Relaxed point defects in CuBe2O2F (R-3m)

Each is one defect in a periodic cell, named by the atoms that it adds and removes. Nearby atoms may have rearranged, and its site needn't be the most stable one. Unless it was free, the lattice is the bulk crystal's, which may come from another functional.

One F vacancy (Be26Cu13F12O26, charge +1), loosely relaxed in r2SCAN:
77
Lattice="1.3599 5.4959 7.8691 4.0797 -3.9257 7.8691 5.4396 1.5703 -7.8691" pbc="T T T"
O 5.442 1.569 -5.998
F 4.073 0.779 -3.949
F 6.807 0.782 -3.948
F 5.436 3.148 -3.949
Be 4.076 0.78 -2.395
Be 6.802 0.785 -2.395
Be 5.436 3.146 -2.395
O 5.44 -0.006 -1.91
O 4.072 2.357 -1.913
O 6.801 2.359 -1.91
Cu 0 0.001 0.001
Cu 2.723 -0.01 -0.006
Cu 5.441 -0.02 -0.036
Cu 8.166 0.005 -0.007
Cu 4.062 2.361 -0.035
Cu 6.813 2.368 -0.035
Cu 5.429 4.714 -0.006
O 6.793 -2.349 1.886
O 2.72 0.001 1.874
O 5.438 0.01 1.868
O 8.159 0.001 1.874
O 6.791 2.346 1.869
O 1.368 2.355 1.884
O 4.089 2.351 1.869
O 5.438 4.712 1.874
O 8.153 4.7 1.886
Be 5.438 1.57 1.967
Be 1.356 -0.79 2.366
Be 4.066 -0.78 2.386
Be 6.81 -0.785 2.373
Be 9.523 -0.79 2.365
Be 2.715 1.561 2.375
Be 8.163 1.556 2.387
Be 4.09 3.933 2.386
Be 6.79 3.932 2.372
Be 5.44 6.288 2.365
F 4.11 -0.721 3.94
F 6.759 -0.727 3.929
F 2.789 1.575 3.932
F 8.086 1.566 3.941
F 4.118 3.866 3.941
F 6.766 3.86 3.929
Be 5.438 -3.146 5.507
Be 4.082 -0.793 5.497
Be 6.788 -0.793 5.484
Be 2.715 1.584 5.486
Be 8.16 1.581 5.498
Be 1.353 3.929 5.506
Be 4.068 3.925 5.497
Be 6.809 3.921 5.483
Be 9.522 3.927 5.506
Be 5.437 1.57 5.903
O 2.721 -1.563 5.986
O 5.437 -1.569 5.995
O 4.085 0.792 6.002
O 6.786 0.788 6.001
O 9.507 0.785 5.985
O 2.718 3.14 5.997
O 5.44 3.129 6.003
O 8.155 3.141 5.997
O 4.083 5.488 5.985
Cu 5.451 -1.574 7.877
Cu 4.065 0.773 7.905
Cu 6.817 0.779 7.904
Cu 2.711 3.135 7.878
Cu 8.157 3.149 7.877
Cu 5.434 3.158 7.905
O 4.077 0.781 9.782
O 6.805 0.782 9.78
O 5.439 3.146 9.784
Be 5.443 -0.006 10.267
Be 4.075 2.355 10.266
Be 6.801 2.356 10.267
F 5.44 -0.008 11.82
F 4.07 2.357 11.819
F 6.804 2.361 11.821
O 5.438 1.57 13.867

One F vacancy (Be26Cu13F12O26, charge -1), loosely relaxed in r2SCAN:
77
Lattice="1.3599 5.4959 7.8691 4.0797 -3.9257 7.8691 5.4396 1.5703 -7.8691" pbc="T T T"
Cu 5.437 1.57 -7.867
O 5.44 1.571 -5.996
F 4.073 0.777 -3.966
F 6.817 0.791 -3.964
F 5.437 3.148 -3.96
Be 4.085 0.777 -2.406
Be 6.795 0.785 -2.405
Be 5.43 3.135 -2.402
O 5.445 -0.008 -1.985
O 4.07 2.351 -1.955
O 6.801 2.361 -1.958
Cu 2.767 -0.016 -0.004
Cu 5.404 -0.031 -0.032
Cu 8.143 0.017 -0.005
Cu 4.076 2.361 -0.038
Cu 6.81 2.354 -0.044
Cu 5.426 4.697 -0.016
O 6.796 -2.35 1.906
O 2.719 0.005 1.898
O 8.156 -0.003 1.888
O 6.788 2.345 1.914
O 1.368 2.358 1.908
O 4.095 2.357 1.93
O 5.444 4.713 1.877
O 8.161 4.707 1.896
O 5.44 0.028 1.972
Be 5.438 1.574 2.028
Be 1.363 -0.788 2.357
Be 4.073 -0.779 2.406
Be 6.8 -0.782 2.382
Be 9.521 -0.783 2.359
Be 2.725 1.568 2.377
Be 8.158 1.559 2.389
Be 4.089 3.938 2.387
Be 6.799 3.929 2.361
Be 5.434 6.283 2.355
F 6.777 -0.772 3.933
F 2.76 1.586 3.929
F 8.115 1.554 3.941
F 4.097 3.915 3.936
F 6.797 3.881 3.906
F 4.083 -0.737 3.964
Be 5.443 -3.145 5.517
Be 4.081 -0.79 5.51
Be 6.789 -0.798 5.483
Be 2.719 1.582 5.481
Be 8.152 1.571 5.493
Be 1.355 3.924 5.512
Be 4.078 3.921 5.487
Be 6.805 3.918 5.464
Be 9.512 3.926 5.516
Be 5.439 1.567 5.841
O 6.781 0.783 5.939
O 5.438 3.112 5.889
O 2.717 -1.567 5.975
O 5.435 -1.574 5.994
O 4.089 0.794 5.952
O 9.509 0.783 5.965
O 2.719 3.144 5.979
O 8.157 3.132 5.976
O 4.082 5.489 5.968
Cu 5.452 -1.556 7.889
Cu 4.068 0.788 7.908
Cu 6.805 0.782 7.909
Cu 2.737 3.122 7.875
Cu 5.472 3.161 7.902
Cu 8.105 3.156 7.878
O 4.075 0.778 9.825
O 6.806 0.787 9.828
O 5.431 3.148 9.861
Be 5.444 0.006 10.273
Be 4.082 2.354 10.279
Be 6.791 2.362 10.278
F 5.438 -0.007 11.831
F 4.06 2.35 11.838
F 6.805 2.362 11.839
O 5.436 1.569 13.869

One O vacancy (Be26Cu13F13O25, charge +2), loosely relaxed in r2SCAN:
77
Lattice="1.3599 5.4959 7.8691 4.0797 -3.9257 7.8691 5.4396 1.5703 -7.8691" pbc="T T T"
F 4.141 0.817 -3.932
F 6.738 0.822 -3.934
F 5.439 3.066 -3.933
Be 4.084 0.784 -2.325
Be 6.797 0.787 -2.325
Be 5.439 3.135 -2.324
O 5.442 0 -1.864
O 4.08 2.352 -1.863
O 6.798 2.355 -1.863
Cu 2.658 -0.032 -0.001
Cu 5.462 -0.008 0.005
Cu 8.223 -0.031 0.002
Cu 4.07 2.333 0.004
Cu 6.795 2.362 0.004
Cu 5.451 4.777 0.001
O 6.816 -2.358 1.879
O 2.723 -0.02 1.891
O 5.477 -0.006 1.879
O 8.181 0.014 1.892
O 1.352 2.345 1.874
O 4.064 2.325 1.877
O 6.787 2.385 1.875
O 5.424 4.715 1.889
O 8.158 4.721 1.876
Be 4.157 -0.785 2.364
Be 6.822 -0.779 2.399
Be 2.718 1.552 2.397
Be 5.444 1.567 2.377
Be 8.122 1.635 2.364
Be 4.045 3.858 2.364
Be 6.79 3.935 2.399
Be 1.736 -1.007 2.56
Be 9.526 -0.355 2.56
Be 5.065 6.064 2.56
F 4.064 -0.8 3.915
F 6.818 -0.797 3.939
F 2.701 1.56 3.936
F 5.441 1.57 3.922
F 8.185 1.562 3.914
F 4.075 3.946 3.914
F 6.802 3.945 3.937
Be 5.439 -3.142 5.46
Be 4.082 -0.786 5.491
Be 6.798 -0.786 5.504
Be 2.72 1.572 5.501
Be 5.44 1.572 5.481
Be 8.162 1.573 5.49
Be 1.359 3.928 5.458
Be 4.077 3.924 5.49
Be 6.803 3.924 5.502
Be 9.522 3.927 5.46
O 2.719 -1.572 5.987
O 5.435 -1.579 5.982
O 4.08 0.784 5.972
O 6.804 0.786 5.972
O 9.524 0.783 5.986
O 2.713 3.147 5.978
O 5.439 3.144 5.971
O 8.171 3.141 5.978
O 4.078 5.498 5.982
Cu 4.087 0.799 7.835
Cu 6.803 0.787 7.837
Cu 5.449 3.143 7.837
Cu 5.413 -1.641 7.854
Cu 8.237 3.148 7.854
Cu 2.673 3.19 7.853
O 4.084 0.773 9.724
O 6.813 0.791 9.719
O 5.434 3.145 9.724
Be 5.475 0.042 10.209
Be 4.106 2.308 10.21
Be 6.752 2.359 10.21
F 5.423 -0.044 11.753
F 4.054 2.392 11.754
F 6.845 2.363 11.755
O 5.439 1.57 13.745
Cu 5.441 1.565 15.669

One O vacancy (Be26Cu13F13O25, charge +1, atomic moments summing to 0.6 μB), relaxed in r2SCAN:
77
Lattice="1.3599 5.4959 7.8691 4.0797 -3.9257 7.8691 5.4396 1.5703 -7.8691" pbc="T T T"
Cu 5.442 1.568 -7.815
F 4.135 0.813 -3.968
F 6.748 0.818 -3.968
F 5.438 3.079 -3.969
Be 4.081 0.785 -2.359
Be 6.8 0.785 -2.359
Be 5.44 3.14 -2.358
O 5.441 0.002 -1.893
O 4.082 2.352 -1.891
O 6.797 2.354 -1.892
Cu 2.686 -0.014 -0.008
Cu 5.452 -0.004 -0.01
Cu 8.194 -0.026 -0.007
Cu 4.075 2.345 -0.01
Cu 6.799 2.362 -0.009
Cu 5.453 4.754 -0.008
O 6.79 -2.356 1.887
O 2.741 -0.008 1.889
O 5.461 -0.001 1.874
O 8.158 0.019 1.889
O 4.073 2.338 1.872
O 1.369 2.364 1.885
O 6.793 2.369 1.873
O 5.428 4.697 1.889
O 8.167 4.699 1.889
Be 4.135 -0.788 2.373
Be 6.803 -0.779 2.39
Be 2.729 1.564 2.389
Be 5.441 1.569 2.372
Be 8.137 1.614 2.373
Be 4.056 3.879 2.371
Be 6.794 3.92 2.39
Be 1.624 -0.937 2.455
Be 9.522 -0.487 2.452
Be 5.18 6.129 2.455
F 4.078 -0.789 3.926
F 6.805 -0.789 3.936
F 2.715 1.567 3.935
F 5.441 1.569 3.927
F 8.166 1.569 3.925
F 4.079 3.929 3.924
F 6.802 3.93 3.935
Be 5.426 -3.148 5.493
Be 4.082 -0.785 5.495
Be 6.794 -0.787 5.501
Be 2.723 1.576 5.499
Be 5.441 1.57 5.49
Be 8.159 1.571 5.495
Be 1.362 3.942 5.492
Be 4.08 3.924 5.494
Be 6.805 3.92 5.5
Be 9.533 3.917 5.493
O 2.716 -1.569 5.972
O 5.436 -1.575 5.985
O 4.079 0.786 5.981
O 6.801 0.783 5.982
O 9.522 0.78 5.972
O 2.72 3.145 5.982
O 5.442 3.141 5.979
O 8.166 3.138 5.984
O 4.084 5.498 5.972
Cu 5.422 -1.623 7.862
Cu 4.082 0.791 7.854
Cu 6.8 0.781 7.854
Cu 5.449 3.14 7.853
Cu 8.215 3.148 7.862
Cu 2.69 3.178 7.862
O 4.084 0.777 9.741
O 6.808 0.789 9.74
O 5.435 3.141 9.741
Be 5.462 0.033 10.239
Be 4.102 2.32 10.24
Be 6.763 2.355 10.239
F 5.437 -0.014 11.787
F 4.073 2.368 11.788
F 6.816 2.356 11.788
O 5.44 1.57 13.824

One Cu vacancy (Be26Cu12F13O26, charge -1), loosely relaxed in r2SCAN:
77
Lattice="1.3599 5.4959 7.8691 4.0797 -3.9257 7.8691 5.4396 1.5703 -7.8691" pbc="T T T"
O 5.44 1.57 -5.967
F 4.061 0.77 -3.939
F 6.824 0.777 -3.94
F 5.437 3.165 -3.941
Be 4.07 0.784 -2.39
Be 6.808 0.78 -2.39
Be 5.441 3.152 -2.391
O 5.441 0.003 -1.895
O 4.08 2.356 -1.894
O 6.798 2.357 -1.894
Cu 2.715 -0.003 0.001
Cu 5.444 -0.002 -0.01
Cu 8.167 -0.001 0
Cu 4.078 2.356 -0.01
Cu 6.801 2.357 -0.01
Cu 5.438 4.718 -0.001
O 6.8 -2.352 1.87
O 2.723 0.004 1.874
O 5.439 0.002 1.878
O 8.158 -0.002 1.873
O 1.364 2.356 1.868
O 4.083 2.359 1.878
O 6.803 2.353 1.878
O 5.445 4.709 1.873
O 8.159 4.711 1.871
Be 1.309 -0.755 2.337
Be 9.523 -0.844 2.335
Be 5.491 6.312 2.337
Be 4.072 -0.783 2.374
Be 6.805 -0.789 2.364
Be 2.715 1.57 2.362
Be 5.441 1.571 2.367
Be 8.165 1.56 2.372
Be 4.088 3.934 2.373
Be 6.804 3.932 2.363
F 4.083 -0.778 3.937
F 6.797 -0.779 3.929
F 2.726 1.572 3.928
F 5.44 1.571 3.932
F 8.155 1.571 3.935
F 4.083 3.922 3.936
F 6.797 3.921 3.929
Be 5.388 -3.167 5.531
Be 4.078 -0.789 5.503
Be 6.794 -0.791 5.493
Be 2.715 1.582 5.491
Be 5.438 1.573 5.496
Be 8.165 1.574 5.501
Be 4.076 3.932 5.501
Be 6.81 3.927 5.491
Be 9.571 3.896 5.531
Be 1.357 3.986 5.531
O 2.723 -1.569 5.995
O 5.437 -1.564 5.994
O 4.078 0.79 5.986
O 6.797 0.786 5.986
O 9.515 0.787 5.996
O 2.722 3.144 5.99
O 5.443 3.142 5.986
O 8.157 3.138 5.993
O 4.078 5.494 5.994
Cu 5.442 -1.578 7.868
Cu 4.079 0.783 7.874
Cu 6.8 0.787 7.875
Cu 2.711 3.141 7.866
Cu 5.438 3.146 7.875
Cu 8.162 3.146 7.866
O 4.082 0.786 9.76
O 6.801 0.787 9.76
O 5.44 3.141 9.761
Be 5.439 -0.009 10.257
Be 4.073 2.362 10.257
Be 6.811 2.359 10.258
F 5.444 -0.023 11.807
F 4.057 2.367 11.807
F 6.82 2.373 11.808
O 5.44 1.571 13.834

One Be vacancy (Be25Cu13F13O26, charge -2), loosely relaxed in r2SCAN:
77
Lattice="1.3599 5.4959 7.8691 4.0797 -3.9257 7.8691 5.4396 1.5703 -7.8691" pbc="T T T"
Cu 5.439 1.57 -7.855
O 5.44 1.568 -5.976
F 4.087 0.774 -3.936
F 6.804 0.797 -3.934
F 5.426 3.139 -3.935
Be 4.08 0.785 -2.381
Be 6.797 0.785 -2.38
Be 5.438 3.138 -2.38
O 5.439 0.005 -1.909
O 4.082 2.35 -1.909
O 6.793 2.352 -1.909
Cu 2.727 0.002 0.004
Cu 5.441 -0.004 -0.02
Cu 8.153 0.006 0.005
Cu 4.078 2.352 -0.022
Cu 6.8 2.359 -0.018
Cu 5.437 4.7 0.004
O 5.436 -0.201 1.772
O 3.91 2.455 1.77
O 6.973 2.45 1.763
O 6.82 -2.391 1.899
O 2.717 0.007 1.882
O 8.156 -0.008 1.884
O 1.319 2.355 1.897
O 5.452 4.709 1.884
Be 6.759 -0.76 2.348
Be 2.763 1.592 2.349
Be 6.801 3.872 2.346
Be 1.378 -0.774 2.37
Be 4.114 -0.756 2.354
Be 9.502 -0.779 2.369
Be 8.114 1.585 2.351
Be 4.093 3.877 2.352
Be 5.441 6.26 2.369
F 4.066 -0.793 3.938
F 6.796 -0.8 3.931
F 2.708 1.58 3.932
F 8.172 1.56 3.936
F 4.082 3.939 3.936
F 6.813 3.93 3.929
F 5.439 1.569 4.005
Be 5.438 1.57 5.448
Be 5.439 -3.135 5.505
Be 4.08 -0.773 5.487
Be 6.795 -0.774 5.481
Be 2.73 1.567 5.482
Be 8.146 1.564 5.485
Be 1.364 3.922 5.504
Be 4.089 3.918 5.485
Be 6.791 3.919 5.479
Be 9.512 3.922 5.504
O 2.715 -1.575 5.984
O 5.437 -1.568 5.99
O 4.063 0.776 6.013
O 6.812 0.775 6.012
O 9.523 0.783 5.982
O 2.723 3.14 5.989
O 8.155 3.136 5.989
O 5.44 3.158 6.01
O 4.077 5.5 5.983
Cu 5.441 -1.57 7.886
Cu 4.075 0.775 7.898
Cu 6.81 0.786 7.898
Cu 2.719 3.139 7.887
Cu 5.432 3.148 7.897
Cu 8.158 3.139 7.887
O 4.115 0.777 9.778
O 6.789 0.815 9.778
O 5.419 3.111 9.781
O 2.742 3.177 9.769
Be 5.451 -0.002 10.248
Be 4.074 2.345 10.248
Be 6.796 2.361 10.248
F 5.454 -0.005 11.822
F 4.07 2.343 11.821
F 6.795 2.368 11.822
O 5.438 1.57 13.865

One interstitial F atom (Be26Cu13F14O26, charge -1), loosely relaxed in r2SCAN:
79
Lattice="1.3599 5.4959 7.8691 4.0797 -3.9257 7.8691 5.4396 1.5703 -7.8691" pbc="T T T"
O 5.446 1.557 -5.943
F 4.034 0.81 -3.933
F 6.795 0.786 -3.851
F 5.455 3.148 -3.917
Be 4.065 0.781 -2.373
Be 5.45 3.159 -2.367
Be 6.799 0.785 -2.207
O 5.362 -0.03 -1.898
O 4.085 2.363 -1.884
O 6.802 2.438 -1.896
F 6.805 0.787 -0.081
Cu 5.12 -0.172 0.031
Cu 8.49 -0.198 0.028
Cu 2.673 -0.019 0.035
Cu 4.082 2.376 -0.005
Cu 6.814 2.733 0.03
Cu 5.413 4.788 0.007
O 6.789 -2.352 1.875
O 2.7 -0.002 1.929
O 5.397 -0.022 1.934
O 8.196 -0.026 1.935
O 1.381 2.355 1.899
O 4.084 2.362 1.877
O 6.799 2.403 1.931
O 5.425 4.734 1.896
O 8.163 4.726 1.928
Be 4.067 -0.795 2.402
Be 6.796 -0.773 2.36
Be 9.53 -0.79 2.405
Be 2.732 1.569 2.386
Be 5.448 1.568 2.36
Be 8.147 1.56 2.359
Be 4.081 3.931 2.374
Be 6.792 3.94 2.401
Be 5.43 6.295 2.385
Be 1.356 -0.786 2.46
F 4.074 -0.803 3.949
F 6.798 -0.783 3.934
F 2.759 1.596 3.937
F 5.436 1.566 3.933
F 8.151 1.573 3.933
F 4.078 3.934 3.935
F 6.781 3.938 3.949
Be 5.433 -3.142 5.499
Be 4.083 -0.805 5.499
Be 6.807 -0.784 5.488
Be 2.714 1.585 5.497
Be 5.427 1.561 5.489
Be 8.147 1.584 5.488
Be 1.358 3.927 5.5
Be 4.074 3.933 5.5
Be 6.774 3.934 5.5
Be 9.525 3.921 5.494
O 2.783 -1.618 5.964
O 5.464 -1.573 5.986
O 4.073 0.776 5.985
O 6.794 0.786 5.984
O 9.502 0.814 5.984
O 5.417 3.119 5.984
O 8.145 3.148 5.983
O 2.726 3.162 5.993
O 4.054 5.499 5.996
Cu 5.511 -1.587 7.878
Cu 4.088 0.774 7.864
Cu 6.8 0.79 7.866
Cu 5.397 3.088 7.877
Cu 8.149 3.148 7.863
Cu 2.716 3.179 7.901
Cu 1.399 5.456 7.902
O 4.078 0.775 9.746
O 6.796 0.786 9.749
O 5.424 3.119 9.768
Be 5.439 -0.007 10.244
Be 6.792 2.356 10.243
Be 4.068 2.342 10.253
F 5.442 -0.004 11.804
F 4.074 2.304 11.803
F 6.789 2.354 11.804
O 5.445 1.553 13.864

One interstitial O atom (Be26Cu13F13O27, charge -2), loosely relaxed in r2SCAN:
79
Lattice="1.3599 5.4959 7.8691 4.0797 -3.9257 7.8691 5.4396 1.5703 -7.8691" pbc="T T T"
O 5.455 1.535 -5.954
F 4.072 0.795 -3.909
F 6.803 0.779 -3.928
F 5.412 3.132 -3.932
Be 6.814 0.8 -2.352
Be 5.42 3.154 -2.387
Be 4.079 0.797 -2.349
O 6.755 2.384 -1.958
O 5.441 0.02 -1.858
O 4.05 2.359 -1.88
Cu 8.153 -0.31 -0.034
Cu 2.721 -0.001 0.026
Cu 5.454 0.035 0.031
Cu 4.046 2.382 0.029
Cu 6.527 2.527 -0.037
Cu 5.403 4.734 0.015
Cu 6.8 7.045 0.023
O 8.148 1.566 0.187
Be 8.151 1.57 1.783
O 6.783 -2.379 1.92
O 8.149 -0.133 1.912
O 2.72 -0.001 1.905
O 5.441 0.014 1.912
O 1.345 2.346 1.911
O 4.043 2.358 1.922
O 6.696 2.428 1.925
O 5.431 4.735 1.919
O 8.173 4.699 1.91
Be 1.366 -0.806 2.389
Be 4.092 -0.772 2.39
Be 6.802 -0.794 2.403
Be 9.497 -0.802 2.392
Be 2.701 1.572 2.391
Be 5.44 1.597 2.397
Be 4.086 3.927 2.395
Be 6.793 3.924 2.407
Be 5.435 6.284 2.393
F 4.078 -0.78 3.942
F 2.716 1.571 3.941
F 5.437 1.593 3.943
F 8.159 1.567 3.924
F 6.743 -0.813 3.961
F 4.094 3.929 3.962
F 6.802 3.991 3.965
Be 8.157 1.571 5.417
Be 5.43 -3.143 5.521
Be 4.062 -0.78 5.516
Be 6.78 -0.779 5.511
Be 2.72 1.552 5.517
Be 5.458 1.579 5.489
Be 1.363 3.909 5.512
Be 4.086 3.922 5.522
Be 6.813 3.943 5.514
Be 9.516 3.903 5.486
O 2.718 -1.622 5.921
O 4.122 0.808 5.919
O 5.423 -1.576 6.007
O 6.81 0.782 5.985
O 9.516 0.797 5.981
O 2.731 3.132 6.007
O 8.149 3.133 5.981
O 5.456 3.165 5.99
O 4.079 5.498 6.005
Cu 4.345 0.933 7.83
Cu 5.438 -1.566 7.897
Cu 6.82 0.813 7.89
Cu 2.716 3.139 7.896
Cu 8.163 3.128 7.887
Cu 5.468 3.161 7.892
O 4.194 0.836 9.78
O 6.825 0.78 9.792
O 5.461 3.167 9.788
Be 5.442 0.001 10.273
Be 4.102 2.339 10.261
Be 6.8 2.347 10.264
F 5.49 -0.034 11.831
F 4.097 2.336 11.808
F 6.794 2.343 11.83
O 5.45 1.545 13.86

One interstitial O atom (Be26Cu13F13O27, charge -1, atomic moments summing to 1 μB), loosely relaxed in r2SCAN:
79
Lattice="1.3599 5.4959 7.8691 4.0797 -3.9257 7.8691 5.4396 1.5703 -7.8691" pbc="T T T"
O 5.462 1.535 -5.963
F 4.078 0.8 -3.913
F 6.813 0.787 -3.915
F 5.431 3.128 -3.925
Be 4.087 0.795 -2.352
Be 5.429 3.158 -2.388
Be 6.822 0.801 -2.339
O 4.066 2.363 -1.865
O 6.764 2.394 -1.921
O 5.448 0.022 -1.85
Cu 8.217 -0.318 -0.014
Cu 2.723 -0.005 0.022
Cu 5.434 0.014 0.034
Cu 4.028 2.361 0.021
Cu 6.545 2.587 0.001
Cu 5.381 4.775 0.005
O 8.029 1.505 0.198
O 6.788 -2.374 1.898
O 8.168 -0.137 1.92
O 2.726 -0.002 1.9
O 5.45 0.015 1.91
Be 8.131 1.555 1.855
O 1.353 2.348 1.899
O 4.049 2.36 1.899
O 6.694 2.445 1.936
O 5.426 4.741 1.898
O 8.171 4.704 1.906
Be 1.376 -0.803 2.399
Be 4.096 -0.779 2.388
Be 6.805 -0.797 2.407
Be 9.517 -0.809 2.401
Be 2.707 1.57 2.389
Be 5.432 1.594 2.402
Be 4.079 3.932 2.388
Be 6.79 3.948 2.418
Be 5.438 6.289 2.392
F 4.087 -0.788 3.94
F 2.718 1.575 3.939
F 5.432 1.591 3.944
F 8.151 1.567 3.907
F 6.759 -0.816 3.962
F 4.092 3.93 3.951
F 6.8 3.998 3.97
Be 8.153 1.574 5.408
Be 5.439 -3.143 5.514
Be 4.072 -0.783 5.506
Be 6.789 -0.774 5.51
Be 2.722 1.562 5.509
Be 5.452 1.579 5.491
Be 1.365 3.913 5.505
Be 4.09 3.925 5.513
Be 6.813 3.945 5.518
Be 9.525 3.906 5.475
O 2.733 -1.622 5.94
O 4.111 0.802 5.93
O 5.436 -1.575 6.009
O 6.809 0.788 5.986
O 9.513 0.799 5.988
O 2.732 3.138 6.007
O 8.159 3.139 5.989
O 5.455 3.161 5.995
O 4.086 5.499 6.005
Cu 4.274 0.889 7.826
Cu 5.447 -1.566 7.892
Cu 6.794 0.813 7.879
Cu 2.728 3.141 7.893
Cu 8.152 3.136 7.875
Cu 5.454 3.154 7.886
Cu 1.39 5.449 7.89
O 4.163 0.818 9.754
O 6.815 0.782 9.775
O 5.457 3.157 9.775
Be 5.433 0.003 10.266
Be 4.097 2.332 10.253
Be 6.799 2.347 10.259
F 5.478 -0.026 11.824
F 4.098 2.332 11.801
F 6.8 2.346 11.824
O 5.453 1.549 13.868

One interstitial Cu atom (Be26Cu14F13O26, charge +1), loosely relaxed in r2SCAN:
79
Lattice="1.3599 5.4959 7.8691 4.0797 -3.9257 7.8691 5.4396 1.5703 -7.8691" pbc="T T T"
O 5.442 1.562 -5.987
F 4.058 0.804 -3.944
F 6.797 0.788 -3.913
F 5.444 3.148 -3.937
Be 4.07 0.795 -2.392
Be 5.435 3.148 -2.385
Be 6.796 0.787 -2.335
O 5.408 -0.011 -1.902
O 4.087 2.358 -1.876
O 6.801 2.388 -1.897
Cu 4.982 -0.28 -0.066
Cu 8.592 -0.245 -0.052
Cu 6.802 2.877 -0.055
Cu 2.614 0.028 0.002
Cu 4.121 2.336 0.001
Cu 5.348 4.809 -0.001
Cu 6.824 6.97 0.002
Cu 6.78 0.791 0.518
O 6.79 -2.351 1.879
O 2.708 0.001 1.883
O 5.414 -0.014 1.895
O 8.182 -0.014 1.899
O 1.377 2.355 1.875
O 4.084 2.361 1.881
O 6.802 2.385 1.898
O 5.43 4.728 1.875
O 8.165 4.721 1.883
Be 1.359 -0.785 2.406
Be 4.05 -0.805 2.385
Be 6.797 -0.831 2.424
Be 9.55 -0.799 2.388
Be 2.727 1.572 2.378
Be 5.399 1.596 2.423
Be 8.201 1.592 2.423
Be 4.076 3.935 2.378
Be 6.795 3.961 2.386
Be 5.432 6.288 2.377
F 4.079 -0.794 3.929
F 2.741 1.58 3.927
F 4.086 3.933 3.933
F 6.788 3.929 3.929
F 6.803 -0.777 3.952
F 5.441 1.564 3.951
F 8.152 1.572 3.951
Be 5.433 -3.139 5.487
Be 4.082 -0.787 5.48
Be 6.809 -0.781 5.511
Be 2.728 1.573 5.479
Be 5.434 1.56 5.509
Be 8.148 1.581 5.51
Be 1.358 3.924 5.488
Be 4.078 3.93 5.487
Be 6.791 3.924 5.48
Be 9.511 3.919 5.478
O 2.741 -1.588 5.969
O 5.451 -1.569 5.991
O 4.074 0.775 5.989
O 6.797 0.786 6.004
O 9.508 0.799 5.993
O 2.725 3.148 5.992
O 5.429 3.128 5.99
O 8.149 3.151 5.991
O 4.066 5.502 5.99
Cu 5.554 -1.554 7.866
Cu 4.055 0.737 7.865
Cu 6.802 0.788 7.876
Cu 5.388 3.019 7.866
Cu 2.79 3.218 7.872
Cu 8.137 3.203 7.866
O 4.083 0.777 9.747
O 5.428 3.126 9.743
O 6.799 0.786 9.751
Be 5.449 -0.003 10.247
Be 4.076 2.347 10.246
Be 6.792 2.349 10.246
F 5.439 -0.008 11.802
F 4.071 2.331 11.795
F 6.788 2.361 11.801
O 5.437 1.561 13.861

One interstitial Be atom (Be27Cu13F13O26, charge +2), loosely relaxed in r2SCAN:
79
Lattice="1.3599 5.4959 7.8691 4.0797 -3.9257 7.8691 5.4396 1.5703 -7.8691" pbc="T T T"
Cu 5.444 1.571 -7.829
O 5.44 1.573 -5.962
F 4.082 0.784 -3.921
F 6.818 0.761 -3.942
F 5.439 3.197 -3.938
Be 4.081 0.785 -2.369
Be 6.791 0.791 -2.388
Be 5.434 3.128 -2.377
O 5.446 -0.002 -1.885
O 4.081 2.358 -1.883
O 6.797 2.358 -1.908
Cu 2.72 -0.005 -0.01
Cu 5.446 0.002 -0.008
Cu 8.162 0.005 -0.014
Cu 4.079 2.35 -0.01
Cu 6.778 2.374 -0.039
Cu 5.434 4.707 0.042
O 1.362 2.336 1.848
O 6.8 -2.362 1.908
O 2.727 -0.006 1.87
O 5.447 0.005 1.872
O 8.155 -0.012 1.862
O 4.077 2.355 1.869
O 6.789 2.362 1.851
O 5.449 4.709 1.91
O 8.159 4.722 1.863
Be 8.043 1.505 2.168
Be 1.36 -0.759 2.38
Be 4.094 -0.761 2.365
Be 6.781 -0.803 2.381
Be 9.518 -0.804 2.38
Be 2.739 1.548 2.363
Be 5.417 1.566 2.365
Be 4.107 3.912 2.382
Be 6.792 3.937 2.38
Be 5.443 6.279 2.401
F 4.071 -0.807 3.917
F 6.813 -0.762 3.929
F 2.709 1.591 3.915
F 5.466 1.572 3.918
F 4.055 3.923 3.93
F 6.855 3.897 3.932
F 8.237 1.617 3.954
Be 5.454 -3.141 5.493
Be 4.09 -0.779 5.474
Be 6.801 -0.798 5.484
Be 2.722 1.558 5.472
Be 5.431 1.574 5.475
Be 4.091 3.932 5.484
Be 6.794 3.937 5.493
Be 8.13 1.552 5.673
Be 1.389 3.904 5.678
Be 9.524 3.958 5.684
O 2.723 -1.562 5.985
O 5.438 -1.576 5.962
O 4.08 0.785 5.973
O 6.791 0.78 5.987
O 9.52 0.792 6.021
O 2.729 3.132 5.983
O 5.447 3.141 5.963
O 8.171 3.136 6.018
O 4.077 5.494 5.985
Cu 5.435 -1.602 7.828
Cu 5.469 3.155 7.832
Cu 4.082 0.789 7.864
Cu 6.799 0.767 7.855
Cu 2.72 3.139 7.855
Cu 8.156 3.148 7.909
O 6.815 0.781 9.732
O 5.458 3.147 9.723
O 4.082 0.782 9.865
Be 5.56 -0.077 10.048
Be 4.089 2.494 10.056
Be 6.82 2.356 10.251
Be 4.081 0.782 11.492
F 5.362 0.039 11.814
F 4.087 2.263 11.81
F 6.752 2.322 11.801
O 5.433 1.561 13.889
